Relaxed crystal structures

Cs2CaMgBi2 (Pccm), relaxed in r2SCAN+rVV10:
{"group": "Pccm", "cell": {"a": 7.428, "b": 8.874, "c": 7.455}, "sites": [["Cs", "4q", 0.2454, 0.6402, 0], ["Ca", "2f", 0.5, 0, 0.25], ["Mg", "2e", 0, 0, 0.25], ["Bi", "4q", 0.2323, 0.1864, 0]]}

Rb2CaMgBi2 (Pccm), relaxed in r2SCAN+rVV10:
{"group": "Pccm", "cell": {"a": 7.347, "b": 8.544, "c": 7.375}, "sites": [["Rb", "4q", 0.2423, 0.6433, 0], ["Ca", "2f", 0.5, 0, 0.25], ["Mg", "2e", 0, 0, 0.25], ["Bi", "4q", 0.2329, 0.1973, 0]]}

Cs3Ca2MgBi3 (Pmmn), relaxed in r2SCAN+rVV10:
{"group": "Pmmn", "origin": 2, "cell": {"a": 15.93, "b": 5.316, "c": 8.937}, "sites": [["Cs", "2a", 0.25, 0.25, 0.6391], ["Cs", "4f", 0.5841, 0.25, 0.6376], ["Ca", "4f", 0.4139, 0.25, 0.0005], ["Mg", "2b", 0.75, 0.25, 1.0032], ["Bi", "2a", 0.25, 0.25, 0.1922], ["Bi", "4f", 0.5893, 0.25, 0.1902]]}

Cs3Ca2MgBi3 (Cmme), relaxed in r2SCAN+rVV10:
{"group": "Cmme", "cell": {"a": 7.553, "b": 22.613, "c": 8.88}, "sites": [["Cs", "4g", 0, 0.25, 0.6352], ["Cs", "8m", 0, 0.0803, 0.3598], ["Ca", "8j", 0.25, 0.1637, 0], ["Mg", "4a", 0.25, 0, 0], ["Bi", "4g", 0, 0.25, 0.1941], ["Bi", "8m", 0, 0.0764, 0.8154]]}

K2BaMgBi2 (Pmc21), relaxed in r2SCAN+rVV10:
{"group": "Pmc2_1", "cell": {"a": 5.173, "b": 9.979, "c": 8.635}, "sites": [["K", "2a", 0, 0.5761, 0.18], ["K", "2b", 0.5, 0.3408, 1.0007], ["Ba", "2b", 0.5, 0.9487, 0.1621], ["Mg", "2a", 0, 0.1781, 0.3131], ["Bi", "2a", 0, 0.1124, -0.0486], ["Bi", "2b", 0.5, 0.3182, 0.3971]]}

Cs2CaMgBi2 (P-4m2), relaxed in r2SCAN+rVV10:
{"group": "P-4m2", "cell": {"a": 5.222, "c": 8.986}, "sites": [["Cs", "2g", 0, 0.5, 0.6396], ["Ca", "1b", 0.5, 0.5, 0], ["Mg", "1a", 0, 0, 0], ["Bi", "2g", 0, 0.5, 0.1911]]}

Cs2SrMgBi2 (Pccm), relaxed in r2SCAN+rVV10:
{"group": "Pccm", "cell": {"a": 7.675, "b": 8.821, "c": 7.663}, "sites": [["Cs", "4q", 0.2415, 0.6397, 0], ["Sr", "2f", 0.5, 0, 0.25], ["Mg", "2e", 0, 0, 0.25], ["Bi", "4q", 0.2205, 0.1889, 0]]}
